Relaxed structures: Pm-3m YPt3(100) on Im-3m Mo(100)

5 cells of YPt3(100) on 8 of Mo(100), with [02-1] along [01-1]; the film is strained by −2.6% and −2.6% in the plane and +2.6% along its normal. The learned potential PET-MAD placed the film on the substrate, for up to three pairs of terminations. DFT then relaxed up to 6 Å on each side of the interface, with the rest of the substrate held and the rest of the film rigid, and the same atoms of each slab alone.

The interface (64 Mo, 45 Pt and 15 Y atoms), relaxed in r2SCAN+rVV10:
124
Lattice="6.2976 6.2976 0 -6.2976 6.2976 0 0 0 38.4" pbc="T T F"
Mo -1.565 1.579 7.37
Mo -4.713 4.728 7.37
Mo -1.565 4.728 7.37
Mo 1.584 4.728 7.37
Mo -4.713 7.877 7.37
Mo -1.565 7.877 7.37
Mo 1.584 7.877 7.37
Mo -1.565 11.026 7.37
Mo -3.146 3.149 8.723
Mo 0.003 3.149 8.723
Mo -6.295 6.298 8.723
Mo -3.146 6.298 8.723
Mo 0.003 6.298 8.723
Mo 3.152 6.298 8.723
Mo -3.146 9.447 8.723
Mo 0.003 9.447 8.723
Mo -1.572 1.576 10.383
Mo 1.577 1.576 10.383
Mo -4.721 4.724 10.383
Mo -1.572 4.724 10.383
Mo 1.577 4.724 10.383
Mo 4.725 4.724 10.383
Mo -1.572 7.873 10.383
Mo 1.577 7.873 10.383
Mo 0 0 11.916
Mo -3.149 3.149 11.916
Mo 0 3.149 11.916
Mo 3.149 3.149 11.916
Mo -3.149 6.298 11.916
Mo 0 6.298 11.916
Mo 3.149 6.298 11.916
Mo 0 9.446 11.916
Mo -1.572 1.574 13.525
Mo 1.575 1.574 13.546
Mo -1.574 4.723 13.518
Mo 1.575 4.725 13.525
Mo 4.724 4.723 13.516
Mo -1.575 7.872 13.525
Mo 1.575 7.872 13.546
Mo 1.575 11.019 13.525
Mo 0.001 3.143 15.036
Mo 3.137 3.157 15.045
Mo -6.284 6.288 15.045
Mo -3.148 6.303 15.036
Mo 0.007 6.298 15.036
Mo 3.158 6.31 15.045
Mo -0.008 9.434 15.045
Mo 3.144 9.446 15.036
Mo -1.56 1.579 16.612
Mo -1.573 4.722 16.626
Mo 1.57 4.735 16.612
Mo -1.586 7.866 16.612
Mo 1.581 11.008 16.612
Mo -4.722 7.872 16.734
Mo 1.576 7.871 16.734
Mo -1.573 11.02 16.653
Mo -0.187 3.031 18.157
Mo -3.264 3.337 18.158
Mo 2.999 3.362 18.163
Mo 0.118 6.109 18.157
Mo -2.959 6.413 18.158
Mo 3.365 6.449 18.164
Mo -0.211 9.295 18.162
Mo 0.152 12.381 18.162
Pt -4.719 7.867 19.802
Pt 1.576 7.868 19.802
Pt -2.106 2.762 20.309
Pt 0.386 4.183 20.309
Pt -3.524 5.255 20.31
Pt 2.841 5.252 20.319
Pt 5.261 6.606 20.32
Pt -1.034 6.672 20.311
Pt -2.102 9.127 20.317
Pt 0.319 10.484 20.318
Y -0.24 2.189 22.384
Pt 2.202 3.479 22.414
Pt -1.569 4.718 22.363
Pt -5.34 5.957 22.414
Y 0.961 6.048 22.385
Y -2.899 7.248 22.385
Pt 3.49 7.244 22.415
Pt -0.329 8.489 22.413
Y 2.199 9.686 22.385
Y -1.569 11.015 22.447
Pt -2.182 2.832 24.48
Pt 0.318 4.104 24.48
Pt -3.455 5.331 24.48
Pt 2.83 5.357 24.51
Pt -0.955 6.605 24.48
Pt 5.368 6.617 24.509
Pt -4.718 7.867 24.505
Pt 1.58 7.867 24.505
Pt -2.208 9.117 24.51
Pt 0.33 10.377 24.509
Y -0.309 2.198 26.613
Pt 2.21 3.46 26.582
Pt -1.568 4.719 26.582
Pt -5.347 5.979 26.582
Y 0.95 5.977 26.613
Y -2.828 7.236 26.613
Pt 3.47 7.238 26.582
Pt -0.309 8.498 26.582
Y 2.21 9.755 26.613
Y -1.569 11.015 26.613
Pt -2.2 2.83 28.721
Pt 0.32 4.088 28.72
Pt -3.459 5.347 28.72
Pt 2.838 5.349 28.721
Pt -0.941 6.608 28.721
Pt 5.358 6.607 28.72
Pt -4.719 7.868 28.721
Pt 1.579 7.866 28.72
Pt -2.199 9.126 28.72
Pt 0.319 10.387 28.721
Pt 2.206 3.457 30.675
Pt -1.573 4.717 30.675
Pt -5.351 5.976 30.675
Pt 3.465 7.236 30.675
Pt -0.313 8.495 30.675
Y -0.315 2.198 31.028
Y 0.944 5.976 31.028
Y -2.834 7.236 31.028
Y 2.204 9.755 31.028
Y -1.575 11.014 31.028

The strained slab of Pm-3m YPt3(100) alone (45 Pt and 15 Y atoms), relaxed in r2SCAN+rVV10:
60
Lattice="6.2976 6.2976 0 -6.2976 6.2976 0 0 0 24" pbc="T T F"
Pt -2.192 2.822 6.688
Pt 0.327 4.082 6.688
Pt -3.452 5.341 6.688
Pt 2.846 5.341 6.688
Pt -0.933 6.601 6.688
Pt 5.365 6.601 6.688
Pt -4.711 7.861 6.688
Pt 1.586 7.861 6.688
Pt -2.192 9.12 6.688
Pt 0.327 10.38 6.688
Y -0.303 2.193 8.671
Pt 2.216 3.452 8.704
Pt -1.562 4.712 8.704
Pt -5.341 5.971 8.704
Y 0.957 5.971 8.671
Y -2.822 7.231 8.671
Pt 3.476 7.231 8.704
Pt -0.303 8.49 8.704
Y 2.216 9.75 8.671
Y -1.562 11.009 8.671
Pt -2.192 2.823 10.794
Pt 0.327 4.082 10.794
Pt -3.451 5.342 10.794
Pt 2.846 5.342 10.794
Pt -0.932 6.601 10.794
Pt 5.365 6.601 10.794
Pt -4.711 7.861 10.794
Pt 1.587 7.861 10.794
Pt -2.192 9.12 10.794
Pt 0.327 10.38 10.794
Y -0.302 2.192 12.9
Pt 2.217 3.453 12.869
Pt -1.561 4.713 12.869
Pt -5.34 5.973 12.869
Y 0.957 5.97 12.9
Y -2.821 7.23 12.9
Pt 3.477 7.232 12.869
Pt -0.302 8.492 12.869
Y 2.217 9.749 12.9
Y -1.562 11.008 12.9
Pt -2.193 2.823 15.009
Pt 0.327 4.081 15.008
Pt -3.452 5.341 15.008
Pt 2.845 5.342 15.009
Pt -0.933 6.602 15.009
Pt 5.365 6.6 15.008
Pt -4.712 7.862 15.009
Pt 1.586 7.86 15.008
Pt -2.192 9.119 15.008
Pt 0.326 10.38 15.009
Pt 2.213 3.451 16.963
Pt -1.565 4.71 16.963
Pt -5.344 5.97 16.963
Pt 3.473 7.229 16.963
Pt -0.306 8.489 16.963
Y -0.308 2.192 17.316
Y 0.952 5.97 17.316
Y -2.827 7.23 17.316
Y 2.211 9.749 17.316
Y -1.568 11.008 17.316
